Relaxed point defects in Rh2Se9Cl6 (I41/a)

Each is one defect in a periodic cell, named by the atoms that it adds and removes. Nearby atoms may have rearranged, and its site needn't be the most stable one. Unless it was free, the lattice is the bulk crystal's, which may come from another functional.

Rh in place of one Se atom (Cl24Rh9Se35, charge +1), loosely relaxed in r2SCAN+rVV10:
68
Lattice="-12.2126 0 0 0 -12.2126 0 -6.1063 -6.1063 11.7714" pbc="T T T"
Se -6.096 -9.188 0.221
Se -11.845 -1.922 0.535
Se -0.403 -4.243 0.566
Se -10.397 -5.094 0.88
Cl -8.674 -1.636 0.944
Se -1.794 -1.016 0.972
Cl -3.539 -4.302 1.115
Cl -7.616 -5.855 1.378
Cl -4.553 -12.474 1.669
Se -7.906 -9.185 1.737
Se -4.353 -9.173 1.802
Cl -10.72 -11.517 2.171
Cl -1.566 -6.785 2.197
Rh -10.482 -1.672 2.5
Rh -1.702 -4.42 2.579
Se -5.089 -7.044 2.84
Se -7.135 -11.236 2.91
Se -10.04 -3.994 2.945
Se -2.086 -2.105 3.033
Rh -7.431 -7.375 3.222
Rh -4.822 -10.879 3.421
Cl -9.79 -7.436 3.669
Cl -2.46 -10.775 3.828
Se -12.204 -13.477 4.101
Se -12.094 -4.803 4.103
Cl -8.92 -13.624 4.294
Cl -3.323 -4.593 4.322
Cl -7.168 -5.468 4.585
Cl -4.966 -12.663 4.95
Se -8.276 -10.838 4.922
Se -4.07 -7.371 4.95
Se -7.369 -8.643 5.264
Se -5.069 -9.491 5.374
Se -12.127 -3.018 5.658
Se -6.069 -15.283 6.061
Se -13.305 -8.913 6.346
Se -10.896 -9.312 6.675
Cl -13.805 -5.629 6.678
Cl -10.858 -12.509 6.914
Se -14.211 -11.042 6.947
Cl -9.144 -5.023 7.188
Se -11.225 -6.856 7.425
Cl -15.093 -13.643 7.491
Se -5.952 -4.909 7.54
Se -6.291 -13.604 7.693
Cl -8.376 -10.617 8.188
Cl -15.901 -7.637 8.17
Rh -13.522 -7.379 8.23
Rh -10.737 -10.749 8.53
Se -16.19 -16.249 8.775
Se -8.319 -14.601 8.764
Se -13.037 -11.177 9.014
Rh -7.768 -4.739 9.091
Rh -16.7 -13.955 9.24
Cl -7.343 -7.078 9.246
Cl -16.909 -11.61 9.6
Rh -11.324 -6.916 9.697
Cl -13.341 -5.613 9.902
Se -13.868 -9.057 9.968
Se -10.168 -8.987 10.087
Cl -10.592 -12.435 10.268
Cl -9.73 -17.413 10.488
Cl -14.867 -14.025 10.728
Se -16.509 -17.385 10.819
Se -8.054 -13.458 10.825
Se -6.511 -16.636 11.131
Se -5.823 -14.285 11.209
Se -12.069 -8.672 11.517

Rh in place of one Se atom (Cl24Rh9Se35, charge +3), loosely relaxed in r2SCAN+rVV10:
68
Lattice="-12.2126 0 0 0 -12.2126 0 -6.1063 -6.1063 11.7714" pbc="T T T"
Se -6.24 -9.027 0.281
Se -0.499 -4.074 0.497
Se -11.903 -1.778 0.541
Se -10.538 -5.01 0.881
Cl -8.76 -1.591 0.965
Se -1.878 -0.885 0.958
Cl -3.68 -4.102 1.077
Cl -4.543 -12.387 1.444
Se -4.374 -9.024 1.729
Cl -7.855 -5.948 1.75
Se -7.906 -9.199 1.943
Cl -1.704 -6.641 2.057
Cl -10.765 -11.408 2.264
Rh -1.799 -4.288 2.501
Rh -10.556 -1.565 2.526
Se -6.987 -11.264 2.941
Se -5.199 -6.981 2.908
Se -10.158 -3.89 2.93
Se -2.182 -1.989 3.005
Rh -4.645 -10.845 3.256
Cl -2.276 -10.668 3.556
Rh -7.449 -7.461 3.559
Se -12.219 -4.713 3.993
Se -12.304 -13.421 4.131
Cl -8.98 -13.577 4.322
Cl -9.883 -7.479 4.337
Cl -3.235 -4.586 4.41
Cl -4.731 -12.669 4.787
Se -3.922 -7.29 4.861
Cl -7.324 -5.613 4.998
Se -7.999 -10.99 5.054
Se -4.659 -9.551 5.252
Se -6.951 -8.847 5.492
Se -12.243 -3.023 5.633
Se -6.176 -15.298 6.115
Se -11.321 -10.036 6.292
Se -13.517 -9.075 6.523
Se -9.603 -8.194 6.605
Cl -12.364 -6.278 6.81
Se -14.371 -11.332 6.882
Cl -10.867 -12.989 7.134
Cl -9.612 -4.727 7.412
Cl -15.106 -13.846 7.458
Se -6.206 -13.5 7.65
Se -6.144 -4.843 7.695
Cl -8.675 -10.386 8.101
Cl -15.371 -7.151 8.097
Rh -10.55 -6.735 8.193
Rh -11.024 -11.017 8.436
Rh -13.162 -7.817 8.531
Se -8.265 -14.266 8.769
Se -16.332 -16.222 8.871
Se -13.278 -11.568 8.95
Rh -7.981 -16.603 9.207
Rh -16.691 -13.898 9.258
Cl -8.433 -6.824 9.424
Cl -16.824 -11.528 9.533
Se -10.953 -8.947 9.656
Cl -12.257 -6.009 9.893
Se -14.104 -9.377 10.06
Cl -10.691 -12.324 10.374
Cl -9.792 -16.275 10.675
Cl -14.939 -14.018 10.835
Se -16.751 -17.291 10.926
Se -8.007 -13.147 10.854
Se -6.693 -16.37 11.23
Se -5.826 -14.051 11.232
Se -12.359 -9.197 11.578

Rh in place of one Se atom (Cl24Rh9Se35, charge +5), loosely relaxed in r2SCAN+rVV10:
68
Lattice="-12.2126 0 0 0 -12.2126 0 -6.1063 -6.1063 11.7714" pbc="T T T"
Se -6.264 -9.17 0.235
Se -0.517 -4.012 0.447
Se -11.949 -1.716 0.581
Se -10.541 -4.984 0.841
Cl -8.814 -1.556 0.975
Se -1.897 -0.803 1.041
Cl -3.86 -4.081 1.137
Cl -7.891 -5.826 1.543
Cl -4.674 -12.464 1.638
Se -8.013 -9.17 1.817
Se -4.486 -9.112 1.774
Cl -1.769 -6.596 1.999
Cl -10.792 -11.436 2.293
Rh -1.914 -4.236 2.419
Rh -10.594 -1.59 2.565
Se -5.265 -7.001 2.822
Se -7.185 -11.232 2.944
Se -10.198 -3.929 2.935
Se -2.248 -1.946 3.044
Rh -7.588 -7.364 3.344
Rh -4.86 -10.856 3.39
Cl -2.495 -10.767 3.737
Cl -9.928 -7.57 3.772
Se -12.321 -4.696 3.909
Se -12.348 -13.423 4.154
Cl -9.094 -13.587 4.402
Cl -3.222 -4.582 4.404
Se -4.05 -7.322 4.823
Cl -7.5 -5.522 4.843
Cl -4.944 -12.636 4.945
Se -8.228 -10.874 5.012
Se -4.986 -9.462 5.348
Se -7.307 -8.685 5.338
Se -12.314 -3.059 5.606
Se -6.196 -15.194 6.058
Se -13.351 -9.275 6.24
Cl -11.926 -6.578 6.288
Se -11.022 -9.915 6.612
Se -14.29 -11.367 6.924
Se -10.061 -7.623 6.986
Cl -10.924 -12.694 7.224
Cl -15.082 -13.804 7.442
Cl -15.221 -7.055 7.649
Se -6.041 -4.795 7.555
Se -6.243 -13.495 7.71
Cl -9.592 -4.835 7.69
Rh -13.11 -7.771 8.095
Cl -8.592 -10.374 8.306
Se -16.184 -16.209 8.726
Rh -10.903 -10.888 8.769
Se -8.221 -14.438 8.871
Se -13.261 -11.353 9.1
Rh -7.762 -16.785 9.224
Rh -16.649 -13.925 9.239
Cl -7.759 -7.045 9.25
Rh -10.11 -6.736 9.181
Cl -12.347 -6.014 9.476
Cl -16.823 -11.57 9.576
Se -14.097 -9.113 9.793
Se -10.614 -8.947 10.263
Cl -10.63 -12.42 10.53
Se -16.481 -17.416 10.712
Cl -14.831 -14.027 10.727
Cl -9.58 -17.132 10.798
Se -7.932 -13.368 10.981
Se -6.396 -16.539 11.184
Se -17.9 -14.176 11.268
Se -12.614 -8.782 11.583

Rh in place of one Se atom (Cl24Rh9Se35, charge -1), loosely relaxed in r2SCAN+rVV10:
68
Lattice="-12.2126 0 0 0 -12.2126 0 -6.1063 -6.1063 11.7714" pbc="T T T"
Se -6.112 -9.072 0.293
Se -0.458 -4.169 0.519
Se -11.934 -1.837 0.533
Se -10.456 -5.024 0.808
Cl -8.736 -1.603 0.914
Se -1.92 -0.977 0.996
Cl -3.578 -4.343 1.157
Cl -7.69 -5.882 1.534
Cl -4.578 -12.39 1.569
Se -7.915 -9.178 1.811
Se -4.382 -8.986 1.883
Cl -10.748 -11.45 2.188
Cl -1.538 -6.775 2.21
Rh -10.535 -1.607 2.472
Rh -1.692 -4.409 2.573
Se -10.086 -3.932 2.867
Se -7.08 -11.201 2.971
Se -5.254 -6.963 3.067
Se -2.133 -2.101 3.053
Rh -4.746 -10.821 3.372
Cl -9.983 -7.627 3.36
Rh -7.599 -7.416 3.389
Cl -2.375 -10.698 3.631
Se -12.249 -13.49 4.115
Se -12.077 -4.813 4.066
Cl -8.94 -13.644 4.254
Cl -3.184 -4.616 4.441
Cl -4.865 -12.692 4.828
Cl -7.693 -5.576 4.896
Se -8.184 -10.915 5.042
Se -4.113 -7.362 5.089
Se -4.988 -9.55 5.398
Se -7.42 -8.678 5.47
Se -12.119 -3.061 5.653
Se -6.305 -15.289 6.066
Se -11.082 -9.817 6.365
Se -13.3 -8.763 6.423
Se -10.028 -7.723 6.614
Se -14.296 -10.907 6.833
Cl -13.138 -5.575 6.938
Cl -10.998 -12.941 7.012
Cl -15.109 -13.777 7.368
Se -6.236 -13.51 7.629
Se -6.241 -4.848 7.613
Cl -9.798 -4.781 7.761
Cl -8.482 -10.891 8.085
Cl -15.711 -7.361 8.22
Rh -10.861 -11.012 8.421
Rh -13.216 -7.422 8.373
Se -16.32 -16.264 8.685
Se -8.288 -14.29 8.795
Rh -10.635 -7.035 8.782
Se -13.187 -11.29 8.87
Rh -16.666 -13.949 9.161
Rh -7.939 -16.62 9.26
Cl -16.801 -11.578 9.504
Cl -7.979 -6.783 9.56
Se -10.399 -9.095 9.841
Se -13.804 -9.119 9.941
Cl -12.411 -6.032 10.115
Cl -10.619 -12.499 10.305
Se -16.629 -17.366 10.74
Cl -14.838 -14.085 10.664
Cl -9.592 -16.434 10.931
Se -7.957 -13.214 10.877
Se -6.525 -16.419 11.206
Se -17.948 -14.094 11.198
Se -12.105 -9.277 11.521

Rh in place of one Se atom (Cl24Rh9Se35, charge -3), loosely relaxed in r2SCAN+rVV10:
68
Lattice="-12.2126 0 0 0 -12.2126 0 -6.1063 -6.1063 11.7714" pbc="T T T"
Rh -5.69 -3.009 0.031
Se -6.128 -9.132 0.159
Se -0.499 -4.106 0.569
Se -11.786 -1.825 0.662
Se -10.584 -5.071 0.929
Se -1.807 -0.969 0.919
Cl -3.844 -4.272 1.116
Cl -4.589 -12.344 1.365
Cl -7.788 -6.059 1.436
Se -7.908 -9.267 1.709
Se -4.374 -9.061 1.719
Cl -6.939 -2.737 1.984
Cl -10.569 -11.486 2.126
Cl -1.735 -6.728 2.102
Rh -1.856 -4.36 2.545
Rh -10.635 -1.637 2.667
Se -7.091 -11.329 2.823
Se -5.225 -7.019 2.885
Se -10.044 -3.845 2.9
Se -2.249 -2.027 2.994
Rh -4.766 -10.858 3.239
Rh -7.521 -7.522 3.298
Cl -2.4 -10.604 3.593
Cl -9.89 -7.738 3.604
Se -12.25 -4.781 4.099
Se -12.536 -13.441 4.285
Cl -8.959 -13.618 4.391
Cl -3.406 -4.659 4.37
Cl -4.84 -12.713 4.702
Cl -7.465 -5.664 4.765
Se -8.172 -11.042 4.926
Se -4.084 -7.367 4.924
Se -4.971 -9.573 5.274
Se -7.287 -8.819 5.318
Se -12.544 -3.126 5.692
Se -6.116 -15.29 5.984
Se -11.134 -9.52 6.5
Se -13.448 -8.693 6.7
Se -10.238 -7.333 6.801
Cl -11.107 -12.735 6.934
Se -14.317 -10.852 7.105
Cl -13.537 -5.59 7.114
Cl -15.056 -13.705 7.319
Cl -9.382 -4.536 7.304
Se -6.154 -13.504 7.533
Se -6.068 -4.829 7.569
Cl -8.466 -10.818 7.932
Cl -15.926 -7.628 8.346
Rh -10.822 -10.869 8.438
Se -16.221 -16.263 8.724
Se -8.226 -14.253 8.673
Rh -13.538 -7.401 8.691
Se -11.181 -7.065 8.971
Rh -7.835 -16.575 9.119
Rh -16.621 -13.929 9.108
Se -13.106 -11.153 9.113
Cl -16.828 -11.565 9.444
Cl -7.66 -6.73 9.461
Se -10.329 -9.103 10.026
Cl -10.543 -12.48 10.208
Se -13.659 -9.107 10.442
Cl -13.824 -5.863 10.515
Cl -9.694 -16.427 10.578
Cl -14.792 -14.04 10.592
Se -16.571 -17.284 10.842
Se -7.898 -13.168 10.756
Se -17.926 -14.088 11.13
Se -6.558 -16.386 11.157

Rh in place of one Se atom (Cl24Rh9Se35, charge +2, atomic moments summing to 0.9 μB), loosely relaxed in r2SCAN+rVV10:
68
Lattice="-12.2126 0 0 0 -12.2126 0 -6.1063 -6.1063 11.7714" pbc="T T T"
Se -6.117 -9.156 0.222
Se -0.392 -4.243 0.517
Se -11.831 -1.928 0.508
Se -10.387 -5.101 0.855
Cl -8.655 -1.63 0.946
Se -1.779 -1.019 0.928
Cl -3.58 -4.327 1.102
Cl -7.626 -5.848 1.384
Cl -4.553 -12.452 1.604
Se -7.914 -9.172 1.75
Se -4.36 -9.16 1.793
Cl -10.726 -11.524 2.142
Cl -1.565 -6.781 2.129
Rh -1.698 -4.421 2.526
Rh -10.482 -1.673 2.483
Se -5.088 -7.035 2.837
Se -7.137 -11.23 2.908
Se -10.045 -3.998 2.923
Se -2.096 -2.106 2.987
Rh -7.428 -7.364 3.238
Rh -4.819 -10.882 3.399
Cl -9.782 -7.424 3.707
Cl -2.46 -10.779 3.833
Se -12.221 -13.488 4.065
Se -12.1 -4.817 4.054
Cl -8.961 -13.616 4.306
Cl -3.253 -4.628 4.327
Cl -7.154 -5.453 4.592
Cl -4.964 -12.689 4.9
Se -8.278 -10.825 4.919
Se -4.051 -7.381 4.932
Se -7.353 -8.639 5.273
Se -5.057 -9.503 5.355
Se -12.162 -3.042 5.614
Se -6.055 -15.276 6.034
Se -13.298 -8.911 6.406
Se -10.88 -9.324 6.744
Cl -13.679 -5.617 6.789
Cl -10.844 -12.432 6.894
Se -14.215 -11.065 6.948
Cl -9.176 -5.059 7.169
Cl -15.063 -13.631 7.465
Se -11.184 -6.925 7.533
Se -5.956 -4.899 7.517
Se -6.258 -13.578 7.656
Cl -15.838 -7.619 8.159
Cl -8.386 -10.603 8.289
Rh -13.494 -7.394 8.345
Rh -10.748 -10.775 8.586
Se -8.292 -14.56 8.708
Se -16.195 -16.249 8.763
Se -13.063 -11.232 9.03
Rh -7.784 -4.715 9.048
Rh -16.68 -13.945 9.212
Cl -7.391 -7.05 9.266
Cl -16.871 -11.6 9.575
Rh -11.299 -6.905 9.85
Se -13.94 -9.133 9.996
Cl -13.346 -5.663 10.055
Se -10.222 -9.05 10.189
Cl -10.621 -12.505 10.268
Cl -9.805 -17.274 10.402
Cl -14.853 -14.035 10.708
Se -16.534 -17.368 10.816
Se -8.043 -13.449 10.793
Se -6.531 -16.596 11.098
Se -5.809 -14.259 11.177
Se -12.161 -8.677 11.548

Rh in place of one Se atom (Cl24Rh9Se35, charge +4, atomic moments summing to 0.8 μB), loosely relaxed in r2SCAN+rVV10:
68
Lattice="-12.2126 0 0 0 -12.2126 0 -6.1063 -6.1063 11.7714" pbc="T T T"
Se -6.242 -9.032 0.273
Se -0.489 -4.083 0.49
Se -11.884 -1.789 0.544
Se -10.54 -5.031 0.897
Cl -3.637 -3.916 0.978
Cl -8.733 -1.622 0.97
Se -1.871 -0.881 0.956
Cl -4.515 -12.376 1.431
Se -4.372 -9.025 1.715
Cl -7.86 -5.941 1.744
Se -7.906 -9.201 1.939
Cl -1.78 -6.612 2.018
Cl -10.735 -11.436 2.244
Rh -1.825 -4.276 2.489
Rh -10.537 -1.585 2.531
Se -6.984 -11.264 2.937
Se -5.204 -6.993 2.907
Se -10.171 -3.915 2.95
Se -2.17 -1.966 3.02
Rh -4.637 -10.847 3.249
Cl -2.268 -10.669 3.543
Rh -7.455 -7.458 3.555
Se -12.257 -4.708 4
Se -12.284 -13.411 4.123
Cl -8.978 -13.588 4.334
Cl -9.899 -7.481 4.341
Cl -3.288 -4.572 4.364
Cl -4.714 -12.669 4.782
Se -3.918 -7.298 4.854
Se -8.001 -10.989 5.047
Cl -7.331 -5.609 4.989
Se -4.652 -9.553 5.245
Se -6.949 -8.848 5.482
Se -12.272 -3.012 5.631
Se -6.174 -15.296 6.098
Se -11.332 -10.038 6.297
Se -13.518 -9.077 6.566
Se -9.618 -8.196 6.589
Se -14.381 -11.341 6.921
Cl -12.423 -6.26 6.868
Cl -10.86 -12.978 7.148
Cl -9.621 -4.745 7.397
Cl -15.087 -13.824 7.465
Se -6.198 -13.503 7.642
Se -6.14 -4.848 7.671
Cl -8.68 -10.36 8.103
Cl -15.368 -7.188 8.196
Rh -10.579 -6.726 8.193
Rh -11.014 -11.019 8.452
Rh -13.136 -7.821 8.589
Se -16.328 -16.225 8.846
Se -8.255 -14.278 8.75
Se -13.262 -11.594 8.978
Rh -7.981 -16.615 9.188
Rh -16.681 -13.901 9.254
Cl -8.452 -6.834 9.407
Cl -16.816 -11.534 9.556
Se -10.987 -8.931 9.637
Cl -12.23 -6.008 9.942
Se -14.11 -9.423 10.098
Cl -10.681 -12.295 10.407
Cl -9.786 -16.268 10.658
Cl -14.939 -14.023 10.838
Se -7.999 -13.164 10.837
Se -16.746 -17.305 10.894
Se -6.685 -16.388 11.207
Se -5.824 -14.066 11.22
Se -12.344 -9.195 11.616

Rh in place of one Se atom (Cl24Rh9Se35, charge -2, atomic moments summing to 0.8 μB), loosely relaxed in r2SCAN+rVV10:
68
Lattice="-12.2126 0 0 0 -12.2126 0 -6.1063 -6.1063 11.7714" pbc="T T T"
Rh -5.742 -2.971 0.015
Se -6.127 -9.129 0.157
Se -0.513 -4.11 0.572
Se -11.812 -1.851 0.622
Se -1.814 -0.951 0.924
Se -10.558 -5.056 0.967
Cl -3.901 -4.23 1.141
Cl -4.554 -12.379 1.368
Cl -7.804 -6.01 1.467
Se -7.905 -9.26 1.71
Se -4.367 -9.067 1.712
Cl -7.131 -2.637 1.876
Cl -10.526 -11.553 2.129
Cl -1.753 -6.701 2.104
Rh -1.882 -4.337 2.544
Rh -10.575 -1.672 2.641
Se -7.088 -11.325 2.81
Se -5.219 -7.029 2.88
Se -10.17 -3.967 3.037
Se -2.251 -2.014 2.992
Rh -4.76 -10.871 3.23
Rh -7.521 -7.511 3.295
Cl -2.397 -10.648 3.6
Cl -9.89 -7.718 3.605
Se -12.306 -4.811 4.108
Se -12.447 -13.481 4.219
Cl -8.968 -13.658 4.391
Cl -3.401 -4.626 4.379
Cl -4.85 -12.73 4.69
Cl -7.45 -5.664 4.776
Se -8.153 -11.024 4.922
Se -4.08 -7.385 4.918
Se -4.957 -9.587 5.263
Se -7.274 -8.817 5.305
Se -12.468 -3.112 5.706
Se -6.099 -15.278 6.003
Se -11.124 -9.532 6.489
Se -13.429 -8.693 6.669
Se -10.215 -7.35 6.807
Cl -11.113 -12.755 6.937
Se -14.323 -10.843 7.084
Cl -13.493 -5.556 7.088
Cl -9.371 -4.554 7.32
Cl -15.06 -13.681 7.355
Se -6.147 -13.498 7.559
Se -6.064 -4.82 7.579
Cl -8.472 -10.826 7.918
Cl -15.906 -7.594 8.286
Rh -10.825 -10.875 8.435
Se -16.209 -16.244 8.724
Se -8.229 -14.253 8.672
Rh -13.523 -7.393 8.655
Se -11.166 -7.074 8.97
Rh -7.828 -16.57 9.132
Rh -16.615 -13.92 9.143
Se -13.113 -11.147 9.092
Cl -16.808 -11.563 9.538
Cl -7.649 -6.719 9.512
Se -10.341 -9.114 10.032
Cl -10.545 -12.472 10.215
Se -13.686 -9.105 10.389
Cl -13.825 -5.864 10.485
Cl -9.686 -16.428 10.59
Cl -14.789 -14.042 10.627
Se -16.551 -17.284 10.816
Se -7.917 -13.175 10.756
Se -17.937 -14.092 11.143
Se -6.541 -16.382 11.16

Rh in place of one Cl atom (Cl23Rh9Se36, charge +2), loosely relaxed in r2SCAN+rVV10:
68
Lattice="-12.2126 0 0 0 -12.2126 0 -6.1063 -6.1063 11.7714" pbc="T T T"
Se -6.097 -9.52 0.264
Se -12.401 -4.344 0.503
Se -11.625 -2.006 0.459
Se -1.595 -1.164 0.754
Se -10.184 -5.145 0.923
Cl -3.35 -4.475 0.948
Cl -8.501 -1.764 1.148
Cl -7.473 -5.94 1.422
Se -7.934 -9.182 1.744
Se -4.478 -9.625 1.949
Cl -10.657 -11.584 2.116
Cl -1.38 -6.953 2.182
Rh -1.539 -4.583 2.471
Rh -10.419 -1.732 2.519
Se -5.019 -7.328 2.816
Se -1.976 -2.294 2.806
Cl -5.214 -13.522 2.897
Se -7.452 -11.267 2.998
Se -9.943 -4.043 2.997
Rh -7.363 -7.435 3.267
Rh -5.138 -11.227 3.6
Cl -9.732 -7.478 3.667
Se -12.232 -13.566 4.016
Se -12.016 -4.888 4.101
Cl -2.922 -11.762 4.218
Cl -3.167 -4.842 4.23
Cl -8.998 -13.64 4.415
Cl -7.111 -5.558 4.69
Se -4.003 -7.566 4.922
Rh -4.355 -13.527 5.066
Se -8.355 -10.807 5.121
Se -5.117 -9.652 5.428
Se -7.329 -8.647 5.352
Se -12.193 -3.075 5.613
Se -6.195 -14.764 5.883
Se -11.059 -9.417 6.481
Se -13.336 -8.553 6.525
Se -10.139 -7.229 6.827
Cl -11.054 -12.543 6.937
Se -14.279 -10.668 6.958
Cl -13.417 -5.425 7.031
Cl -15.37 -13.499 7.064
Cl -9.289 -4.507 7.229
Se -5.98 -4.582 7.454
Se -6.374 -13.199 7.697
Cl -8.491 -10.583 8.132
Cl -15.886 -7.427 8.111
Rh -10.855 -10.744 8.478
Rh -13.524 -7.261 8.515
Se -16.226 -16.041 8.697
Se -8.365 -14.189 8.746
Se -11.187 -6.899 8.918
Se -13.162 -11.092 8.969
Rh -7.77 -16.498 9.053
Rh -16.722 -13.719 9.122
Cl -7.467 -6.647 9.352
Cl -16.766 -11.362 9.483
Se -10.385 -8.98 10.029
Se -13.934 -9.017 10.095
Cl -10.682 -12.368 10.234
Cl -13.802 -5.72 10.297
Cl -14.763 -13.921 10.433
Cl -9.593 -16.562 10.609
Se -16.532 -17.193 10.747
Se -7.997 -13.147 10.844
Se -6.505 -16.32 11.093
Se -17.965 -14.002 11.141
Se -12.128 -9.01 11.618

Rh in place of one Cl atom (Cl23Rh9Se36, charge +4), loosely relaxed in r2SCAN+rVV10:
68
Lattice="-12.2126 0 0 0 -12.2126 0 -6.1063 -6.1063 11.7714" pbc="T T T"
Se -6.173 -9.412 0.201
Se -0.454 -4.289 0.721
Se -11.973 -1.914 0.706
Se -10.449 -5.118 1.026
Cl -8.8 -1.811 1.107
Se -1.902 -1.077 1.163
Cl -3.541 -4.405 1.255
Cl -7.698 -5.923 1.414
Se -8.024 -9.128 1.684
Se -4.555 -9.522 1.881
Cl -10.794 -11.578 2.23
Cl -1.447 -6.854 2.294
Rh -10.566 -1.717 2.658
Cl -5.156 -13.462 2.754
Se -5.132 -7.259 2.819
Rh -1.733 -4.563 2.773
Se -7.514 -11.245 2.859
Se -10.077 -4.038 3.083
Rh -7.472 -7.422 3.249
Se -2.076 -2.28 3.258
Rh -5.186 -11.163 3.467
Cl -9.824 -7.499 3.705
Cl -2.943 -11.596 4.123
Se -12.215 -13.529 4.337
Se -12.072 -4.914 4.296
Cl -8.929 -13.677 4.39
Cl -3.298 -4.952 4.522
Cl -7.199 -5.562 4.677
Rh -4.031 -13.628 4.826
Se -4.081 -7.572 4.916
Se -8.367 -10.884 5.026
Se -5.207 -9.665 5.343
Se -7.407 -8.68 5.3
Se -5.901 -15.038 5.709
Se -12.113 -3.112 5.852
Se -11.029 -9.39 6.491
Se -13.313 -8.549 6.532
Cl -15.079 -13.636 6.86
Cl -10.957 -12.569 6.948
Se -14.2 -10.694 6.926
Se -10.121 -7.205 6.881
Cl -13.346 -5.402 7.146
Cl -9.219 -4.507 7.158
Se -6.089 -13.321 7.385
Se -5.878 -4.723 7.417
Cl -8.444 -10.551 8.024
Cl -15.843 -7.455 8.092
Se -8.184 -14.166 8.502
Rh -10.788 -10.744 8.465
Se -16.091 -16.166 8.617
Rh -13.493 -7.295 8.554
Rh -16.507 -13.809 8.904
Se -13.093 -11.123 8.948
Rh -7.69 -16.458 8.963
Se -11.155 -6.908 8.989
Cl -16.651 -11.456 9.309
Cl -7.547 -6.575 9.489
Se -13.921 -9.087 10.089
Se -10.371 -9.01 10.065
Cl -14.571 -14.007 10.229
Cl -10.456 -12.341 10.202
Cl -13.784 -5.838 10.396
Cl -9.527 -16.286 10.475
Se -7.755 -12.994 10.495
Se -16.492 -17.21 10.71
Se -17.78 -13.944 10.907
Se -6.428 -16.231 11
Se -12.14 -9.094 11.633

Rh in place of one Cl atom (Cl23Rh9Se36, charge -2), loosely relaxed in r2SCAN+rVV10:
68
Lattice="-12.2126 0 0 0 -12.2126 0 -6.1063 -6.1063 11.7714" pbc="T T T"
Se -5.96 -9.242 0.277
Se -11.751 -1.817 0.441
Se -0.448 -3.962 0.467
Rh -4.637 -11.312 0.916
Se -10.57 -5.119 0.895
Cl -3.642 -4.405 1.014
Se -2.957 -0.787 1.029
Cl -8.471 -1.812 1.167
Cl -7.74 -6.06 1.476
Se -7.718 -9.434 1.888
Se -4.079 -9.116 1.851
Cl -10.535 -11.518 2.074
Cl -1.538 -6.646 2.165
Rh -1.806 -4.274 2.457
Rh -10.443 -1.665 2.477
Se -6.503 -11.434 2.644
Se -10.154 -3.989 2.914
Se -5.175 -6.979 3.015
Se -2.335 -1.942 2.98
Rh -7.479 -7.537 3.364
Rh -4.489 -10.686 3.531
Cl -9.868 -7.748 3.66
Se -12.268 -13.354 3.911
Cl -2.109 -10.538 3.887
Se -12.265 -4.652 4.042
Cl -8.973 -13.703 4.404
Cl -3.29 -4.533 4.357
Cl -4.719 -12.706 4.81
Cl -7.521 -5.661 4.79
Se -8.168 -10.975 4.908
Se -4.103 -7.25 5.089
Se -7.298 -8.878 5.357
Se -12.293 -15.052 5.539
Se -4.907 -9.448 5.544
Se -6.123 -15.306 6.037
Se -11.025 -9.685 6.519
Se -13.34 -8.801 6.553
Se -10.148 -7.482 6.794
Se -14.257 -10.971 6.939
Cl -13.399 -5.638 6.997
Cl -10.965 -12.754 7.054
Cl -9.411 -4.644 7.324
Cl -15.026 -13.743 7.454
Se -6.158 -13.551 7.618
Se -6.06 -4.889 7.558
Cl -15.886 -7.584 8.24
Cl -8.459 -10.805 8.358
Rh -13.513 -7.453 8.524
Rh -10.839 -10.943 8.569
Se -16.202 -16.309 8.716
Se -8.214 -14.373 8.763
Se -11.176 -7.115 8.891
Se -13.18 -11.287 9.014
Rh -7.827 -16.736 9.113
Rh -16.625 -14.005 9.201
Cl -7.656 -6.892 9.344
Cl -16.808 -11.64 9.546
Se -13.953 -9.185 10.118
Se -10.387 -9.159 10.085
Cl -10.672 -12.567 10.324
Cl -13.69 -5.822 10.297
Cl -9.768 -16.622 10.53
Cl -14.818 -14.147 10.721
Se -16.497 -17.409 10.784
Se -7.891 -13.332 10.87
Se -6.505 -16.599 11.128
Se -17.937 -14.261 11.215
Se -12.163 -9.118 11.659

Rh in place of one Cl atom (Cl23Rh9Se36, charge -4), loosely relaxed in r2SCAN+rVV10:
68
Lattice="-12.2126 0 0 0 -12.2126 0 -6.1063 -6.1063 11.7714" pbc="T T T"
Se -5.994 -9.361 0.303
Se -0.346 -4.277 0.519
Se -11.793 -1.949 0.505
Se -10.316 -5.134 0.83
Se -1.777 -1.074 0.886
Cl -3.507 -4.387 1.1
Cl -8.601 -1.721 1.131
Cl -7.678 -5.946 1.311
Cl -4.453 -12.613 1.849
Se -7.825 -9.468 1.763
Se -4.314 -9.147 1.926
Cl -10.723 -11.609 2.236
Cl -1.507 -6.88 2.221
Rh -1.639 -4.506 2.542
Rh -10.492 -1.772 2.538
Se -10.015 -4.086 2.922
Se -5.298 -7.158 3.034
Se -2.052 -2.196 2.972
Cl -10.068 -7.673 3.215
Rh -7.687 -7.536 3.162
Se -6.838 -11.43 3.266
Rh -4.561 -10.892 3.635
Cl -2.221 -11.178 3.933
Se -12.218 -13.615 4.123
Se -12.061 -4.927 4.077
Cl -9.02 -13.844 4.421
Cl -3.159 -4.625 4.372
Cl -7.597 -5.651 4.637
Se -8.258 -10.893 5.031
Se -4.308 -7.377 5.143
Se -5.322 -14.038 5.161
Se -7.647 -8.636 5.291
Se -4.893 -9.731 5.664
Se -12.132 -3.177 5.661
Rh -3.697 -12.281 5.766
Se -11.231 -9.676 6.548
Se -13.477 -8.667 6.468
Se -10.137 -7.553 6.843
Cl -13.379 -5.507 7.045
Cl -11.184 -12.736 7.052
Se -15.175 -10.393 7.107
Se -5.645 -12.996 7.174
Cl -14.692 -13.751 7.372
Cl -9.465 -4.811 7.366
Se -6.163 -4.732 7.466
Cl -8.595 -10.687 8.199
Cl -15.949 -7.357 8.203
Se -16.395 -16.264 8.487
Se -8.206 -14.374 8.48
Rh -13.576 -7.373 8.504
Rh -10.984 -10.922 8.583
Se -11.251 -7.06 8.894
Rh -16.476 -13.922 9.016
Rh -7.904 -16.686 9.133
Se -13.293 -11.227 9.087
Cl -16.618 -11.535 9.589
Cl -7.697 -6.87 9.634
Se -13.991 -9.175 10.063
Se -10.499 -9.122 10.064
Cl -13.743 -5.822 10.302
Cl -10.717 -12.456 10.368
Se -7.94 -13.25 10.487
Se -16.607 -17.261 10.684
Cl -9.694 -16.62 10.734
Cl -14.84 -14.281 10.724
Se -5.731 -14.021 10.914
Se -6.534 -16.356 11.036
Se -12.237 -8.976 11.649
